Relaxed surfaces of Tc3UC (Pm-3m)

Miller indices refer to the conventional cell with roughly a = 4.1 Å. A slab's termination, or an adsorbate's site, needn't be the most stable one. Unless it was free, the lattice is the bulk crystal's, which may come from another functional.

A (100) slab (4 C, 12 Tc and 4 U atoms), relaxed in PBEsol with the first 10 atoms held:
20
Lattice="4.1214 0 0 0 4.1214 0 0 0 29.845" pbc="T T F"
U 0 0 11.831
Tc 2.061 2.061 11.831
Tc 2.061 0 13.892
Tc 0 2.061 13.892
C 2.061 2.061 13.892
U 0 0 15.953
Tc 2.061 2.061 15.953
Tc 2.061 0 18.014
Tc 0 2.061 18.014
C 2.061 2.061 18.014
U 0 0 7.728
Tc 2.061 2.061 7.791
Tc 2.061 0 9.758
Tc 0 2.061 9.758
C 2.061 2.061 9.767
U 0 0 20.144
Tc 2.061 2.061 20.099
Tc 2.061 0 21.993
Tc 0 2.061 21.993
C 2.061 2.061 22.246

A (111) slab (12 C, 36 Tc and 12 U atoms), relaxed in PBEsol:
60
Lattice="5.8286 0 0 0 10.0954 0 0 0 29.697" pbc="T T F"
C 0 0.049 7.817
Tc 1.414 0.789 8.958
Tc 4.415 0.789 8.958
U 0 3.454 8.967
Tc 2.914 3.454 9.036
Tc 1.52 5.859 9.035
Tc 4.308 5.859 9.035
U 2.914 8.337 8.995
Tc 0 8.495 8.979
C 2.914 1.72 10.028
C 0 6.707 10.009
U 0 0 11.232
U 2.914 5.046 11.216
Tc 2.914 0.013 11.266
Tc 1.46 2.52 11.278
Tc 4.369 2.52 11.278
Tc 0 5.063 11.322
Tc 1.435 7.567 11.302
Tc 4.394 7.567 11.302
C 0 3.365 12.47
C 2.914 8.414 12.452
Tc 0 1.684 13.658
U 2.914 1.684 13.679
Tc 1.459 4.197 13.663
Tc 4.37 4.197 13.663
U 0 6.73 13.691
Tc 2.914 6.738 13.664
Tc 1.468 9.259 13.661
Tc 4.36 9.259 13.661
C 0 10.091 14.846
C 2.914 5.052 14.851
Tc 1.456 0.851 16.034
Tc 4.373 0.851 16.034
U 0 3.363 16.018
Tc 2.914 3.364 16.039
Tc 1.446 5.884 16.036
Tc 4.383 5.884 16.036
Tc 0 8.405 16.033
U 2.914 8.413 16.006
C 2.914 1.683 17.227
C 0 6.729 17.245
Tc 1.455 2.527 18.419
Tc 4.374 2.527 18.419
Tc 0 5.035 18.431
Tc 1.48 7.576 18.395
Tc 4.349 7.576 18.395
Tc 2.914 10.08 18.375
U 0 0.002 18.481
U 2.914 5.048 18.465
C 0 3.327 19.669
C 2.914 8.436 19.688
Tc 0 1.594 20.661
U 2.914 1.593 20.73
Tc 1.5 4.259 20.739
Tc 4.328 4.259 20.739
Tc 2.914 6.648 20.718
U 0 6.806 20.702
Tc 1.394 9.284 20.662
Tc 4.435 9.284 20.662
C 2.914 4.999 21.88

A (110) slab (10 C, 30 Tc and 10 U atoms), relaxed in PBEsol:
50
Lattice="5.8286 0 0 0 8.2428 0 0 0 29.9914" pbc="T T F"
Tc 1.267 6.182 8.031
Tc 4.562 6.182 8.031
C 2.914 2.061 9.038
C 2.914 6.182 9.15
U 0 4.213 9.168
U 0 8.152 9.168
Tc 2.914 0.042 9.322
Tc 2.914 4.08 9.322
Tc 1.426 2.061 10.544
Tc 4.403 2.061 10.544
Tc 1.497 6.182 10.709
Tc 4.332 6.182 10.709
C 0 2.061 12.042
U 2.914 0.041 12.053
Tc 0 4.126 12.093
U 2.914 4.081 12.053
C 0 6.182 12.114
Tc 0 8.238 12.093
Tc 1.454 2.061 13.513
Tc 4.375 2.061 13.513
Tc 1.442 6.182 13.582
Tc 4.386 6.182 13.582
U 0 0 14.996
Tc 2.914 0 14.996
C 2.914 2.061 14.974
U 0 4.121 14.996
Tc 2.914 4.121 14.996
C 2.914 6.182 15.017
Tc 1.442 2.061 16.41
Tc 4.386 2.061 16.41
Tc 1.454 6.182 16.478
Tc 4.375 6.182 16.478
Tc 0 0.005 17.898
C 0 2.061 17.878
Tc 0 4.117 17.898
U 2.914 4.162 17.938
C 0 6.182 17.95
U 2.914 8.202 17.938
Tc 1.497 2.061 19.283
Tc 4.332 2.061 19.283
Tc 1.426 6.182 19.447
Tc 4.403 6.182 19.447
Tc 2.914 4.163 20.669
Tc 2.914 8.201 20.669
U 0 0.091 20.823
C 2.914 2.061 20.842
U 0 4.03 20.823
C 2.914 6.182 20.953
Tc 1.267 2.061 21.96
Tc 4.562 2.061 21.96

A (310) slab (16 C, 48 Tc and 16 U atoms), relaxed in PBEsol:
80
Lattice="8.2428 0 0 0 13.0331 0 0 0 25.8465" pbc="T T F"
Tc 2.061 10.364 7.91
Tc 2.061 4.576 8.051
C 2.061 2.563 8.268
C 6.182 2.601 8.346
U 0.155 8.987 8.504
U 3.966 8.987 8.504
Tc 4.138 2.589 8.571
Tc 8.227 2.589 8.571
Tc 6.182 7.457 9.018
Tc 6.182 0.704 9.158
Tc 2.061 0.763 9.174
Tc 2.061 6.944 9.16
C 6.182 11.722 9.413
C 2.061 11.763 9.507
U 0.004 5.155 9.578
U 4.117 5.155 9.578
Tc 0.009 11.685 9.728
Tc 4.113 11.685 9.728
Tc 6.182 3.275 10.314
Tc 6.182 9.862 10.262
Tc 2.061 3.243 10.379
Tc 2.061 9.771 10.484
U 4.139 1.297 10.941
U 8.225 1.297 10.941
C 2.061 7.799 11.003
Tc 4.126 7.8 10.983
C 6.182 7.831 10.958
Tc 8.238 7.8 10.983
Tc 6.182 5.836 11.494
Tc 2.061 12.345 11.6
Tc 6.182 12.385 11.585
Tc 2.061 5.869 11.687
U 4.144 10.467 12.236
U 8.22 10.467 12.236
Tc 0.001 3.931 12.304
C 2.061 3.897 12.315
Tc 4.12 3.931 12.304
C 6.182 3.939 12.298
Tc 2.061 1.931 12.944
Tc 6.182 1.979 12.902
Tc 6.182 8.498 12.88
Tc 2.061 8.445 12.966
C 6.182 0.013 13.532
C 2.061 13.004 13.549
Tc 4.123 13.012 13.543
Tc 8.242 13.012 13.543
U 0.023 6.476 13.61
U 4.098 6.476 13.61
Tc 6.182 4.598 14.247
Tc 6.182 11.074 14.16
Tc 2.061 4.558 14.261
Tc 2.061 11.107 14.352
C 6.182 9.144 14.844
U 0.018 2.613 14.906
U 4.104 2.613 14.906
Tc 0.005 9.143 14.864
C 2.061 9.112 14.889
Tc 4.117 9.143 14.864
Tc 6.182 7.172 15.362
Tc 2.061 0.635 15.532
Tc 6.182 0.667 15.467
Tc 2.061 7.081 15.584
Tc 4.13 5.258 16.119
Tc 8.234 5.258 16.119
C 6.182 5.18 16.339
U 4.126 11.787 16.268
U 8.239 11.787 16.268
C 2.061 5.221 16.433
Tc 6.182 3.147 16.672
Tc 2.061 3.205 16.689
Tc 6.182 9.999 16.687
Tc 2.061 9.486 16.828
Tc 0.016 1.321 17.275
Tc 4.105 1.321 17.275
U 4.276 7.956 17.342
U 8.088 7.956 17.342
C 2.061 1.309 17.5
C 6.182 1.347 17.578
Tc 6.182 12.367 17.795
Tc 6.182 6.579 17.936
